Relaxed structures: I4/mcm Mo2B(211) on Fm-3m GeTe(100)

2 cells of Mo2B(211) on 4 of GeTe(100), with [11-3] along [011]; the film is strained by +3.9% and +2.6% in the plane and −2.0% along its normal. The learned potential PET-MAD placed the film on the substrate, for up to three pairs of terminations. DFT then relaxed up to 6 Å on each side of the interface, with the rest of the substrate held and the rest of the film rigid, and the same atoms of each slab alone.

The interface (24 B, 32 Ge, 48 Mo and 32 Te atoms), relaxed in r2SCAN+rVV10:
136
Lattice="-8.4071 0 0 -4.2036 -8.4071 0 0 0 48" pbc="T T F"
Te -8.406 -4.323 6.623
Te -4.203 -4.323 6.623
Te -8.406 -0.12 6.623
Te -4.203 -0.12 6.623
Ge -10.508 -6.139 6.795
Ge -6.304 -6.139 6.795
Ge -6.304 -1.935 6.795
Ge -2.101 -1.935 6.795
Ge -8.411 -8.316 9.458
Ge -4.208 -8.316 9.458
Ge -8.411 -4.112 9.458
Ge -4.208 -4.112 9.458
Te -10.508 -6.406 9.577
Te -6.305 -6.406 9.577
Te -6.305 -2.203 9.577
Te -2.101 -2.203 9.577
Ge -10.509 -6.305 12.6
Ge -6.305 -6.305 12.6
Te -8.407 -4.204 12.6
Te -4.204 -4.204 12.6
Ge -6.305 -2.102 12.6
Ge -2.102 -2.102 12.6
Te -4.204 0 12.6
Te 0 0 12.6
Te -10.509 -6.305 15.572
Te -6.305 -6.305 15.572
Ge -8.407 -4.204 15.572
Ge -4.204 -4.204 15.572
Te -6.305 -2.102 15.572
Te -2.102 -2.102 15.572
Ge -4.204 0 15.572
Ge 0 0 15.572
Ge -10.509 -6.305 18.544
Ge -6.305 -6.305 18.544
Te -8.407 -4.204 18.544
Te -4.204 -4.204 18.544
Ge -6.305 -2.102 18.544
Ge -2.102 -2.102 18.544
Te -4.204 0 18.544
Te 0 0 18.544
Te -10.509 -6.305 21.517
Te -6.305 -6.305 21.517
Ge -8.407 -4.204 21.517
Ge -4.204 -4.204 21.517
Te -6.305 -2.102 21.517
Te -2.102 -2.102 21.517
Ge -4.204 0 21.517
Ge 0 0 21.517
Ge -10.46 -6.493 24.295
Ge -6.27 -6.501 24.309
Ge -6.249 -2.316 24.277
Ge -2.052 -2.299 24.302
Te -4.192 -4.215 24.409
Te -8.394 -0.001 24.399
Te -4.201 -0.015 24.376
Te -8.402 -4.206 24.464
Te -6.33 -2.021 27.281
Te -6.607 -7.257 27.821
Te -10.587 -6.222 28.08
Ge -8.51 -0.486 28.132
Ge -4.669 -4.378 28.19
Te -2.315 -2.595 28.28
Ge -4.923 -0.118 28.283
Ge -7.484 -4.351 28.575
B -5.711 -4.239 30.04
Mo -3.185 -0.529 30.041
Mo -9.568 -4.669 30.058
B -7.781 -0.031 30.061
Mo -4.033 -6.172 30.235
Mo -6.235 -1.942 30.218
Mo -6.835 -6.258 30.447
Mo -8.997 -1.989 30.433
Mo -9.834 -7.432 30.626
Mo -3.585 -3.244 30.681
B -5.272 -8.097 30.821
B -7.435 -3.886 30.819
B -7.919 -7.708 31.98
B -10.052 -3.499 32.026
Mo -11.846 -8.378 32.224
Mo -5.568 -4.176 32.2
Mo -8.456 -5.421 32.404
Mo -4.905 -1.306 32.44
Mo -2.13 -1.215 32.42
Mo -2.836 -5.512 32.45
Mo -5.639 -6.82 32.83
Mo -7.746 -2.619 32.824
B -9.655 -7.429 32.919
B -3.381 -3.224 32.952
B -3.621 -7.046 34.115
B -5.732 -2.844 34.113
Mo -7.761 -7.695 34.276
Mo -9.868 -3.492 34.289
Mo -7.07 -4.795 34.646
Mo -4.311 -4.829 34.603
Mo -6.392 -0.621 34.59
Mo -0.756 -0.582 34.661
Mo -9.896 -6.133 34.982
Mo -3.591 -1.929 34.982
B -5.699 -6.758 35.163
B -7.801 -2.554 35.163
B -7.845 -6.42 36.231
B -1.54 -2.216 36.231
Mo -3.645 -7.043 36.41
Mo -5.747 -2.84 36.41
Mo -9.239 -8.398 36.785
Mo -6.484 -8.369 36.751
Mo -8.585 -4.165 36.751
Mo -2.934 -4.194 36.785
Mo -5.803 -5.461 37.077
Mo -7.905 -1.257 37.077
B -9.859 -6.154 37.244
B -3.554 -1.951 37.244
B -3.929 -5.764 38.469
B -6.031 -1.56 38.469
Mo -7.904 -6.369 38.635
Mo -1.599 -2.165 38.635
Mo -10.712 -7.63 38.945
Mo -4.406 -3.426 38.945
Mo -5.152 -7.806 39.01
Mo -7.254 -3.602 39.01
Mo -10.14 -4.821 39.138
Mo -3.834 -0.617 39.138
B -5.636 -5.487 39.344
B -7.738 -1.284 39.344
Mo -3.746 -5.739 40.755
B -8.348 -5.05 40.837
Mo -5.848 -1.536 40.755
B -2.043 -0.846 40.837
Mo -6.728 -6.967 40.923
Mo -8.83 -2.764 40.923
Mo -9.463 -7.075 41.06
Mo -6.07 -4.214 41.147
Mo -3.158 -2.872 41.06
Mo -8.172 -0.01 41.147
B -10.078 -4.756 41.362
B -3.772 -0.552 41.362

The strained slab of I4/mcm Mo2B(211) alone (24 B and 48 Mo atoms), relaxed in r2SCAN+rVV10:
72
Lattice="-8.4071 0 0 -4.2036 -8.4071 0 0 0 25.6" pbc="T T F"
B -11.891 -8.376 7.11
B -5.585 -4.173 7.11
Mo -4.082 -6.081 7.44
Mo -9.601 -4.727 7.35
Mo -6.184 -1.878 7.44
Mo -3.296 -0.524 7.35
B -5.214 -8.117 7.598
Mo -6.816 -6.187 7.57
B -7.315 -3.914 7.598
Mo -8.918 -1.984 7.57
Mo -9.837 -7.422 7.725
Mo -3.531 -3.219 7.725
B -7.952 -7.686 9.142
B -10.054 -3.482 9.142
Mo -11.902 -8.34 9.344
Mo -5.597 -4.136 9.344
Mo -8.451 -5.373 9.463
Mo -2.145 -1.169 9.463
Mo -2.875 -5.504 9.579
Mo -4.977 -1.3 9.579
Mo -5.684 -6.805 9.865
Mo -7.786 -2.602 9.865
B -9.706 -7.396 10.021
B -3.401 -3.193 10.021
B -3.701 -7.032 11.235
B -5.803 -2.828 11.235
Mo -7.794 -7.692 11.4
Mo -9.896 -3.488 11.4
Mo -4.344 -4.818 11.705
Mo -6.445 -0.615 11.705
Mo -7.103 -4.781 11.763
Mo -0.798 -0.578 11.763
Mo -9.934 -6.126 12.087
Mo -3.629 -1.923 12.087
B -5.737 -6.751 12.268
B -7.838 -2.548 12.268
B -7.883 -6.413 13.337
B -1.578 -2.209 13.337
Mo -3.683 -7.036 13.516
Mo -5.785 -2.833 13.516
Mo -9.277 -8.391 13.891
Mo -6.521 -8.362 13.857
Mo -8.623 -4.158 13.857
Mo -2.971 -4.187 13.891
Mo -5.841 -5.454 14.183
Mo -7.943 -1.25 14.183
B -9.897 -6.147 14.35
B -3.592 -1.944 14.35
B -3.967 -5.757 15.574
B -6.069 -1.554 15.574
Mo -7.942 -6.362 15.74
Mo -1.636 -2.158 15.74
Mo -5.189 -7.799 16.115
Mo -10.749 -7.623 16.05
Mo -7.291 -3.595 16.115
Mo -4.444 -3.419 16.05
Mo -10.178 -4.814 16.244
Mo -3.872 -0.611 16.244
B -5.674 -5.48 16.45
B -7.776 -1.277 16.45
Mo -3.784 -5.732 17.86
B -8.386 -5.043 17.942
Mo -5.886 -1.529 17.86
B -2.081 -0.839 17.942
Mo -6.766 -6.96 18.028
Mo -8.868 -2.757 18.028
Mo -9.501 -7.068 18.165
Mo -3.196 -2.865 18.165
Mo -6.108 -4.207 18.253
Mo -8.209 -0.003 18.253
B -10.116 -4.749 18.467
B -3.81 -0.546 18.467
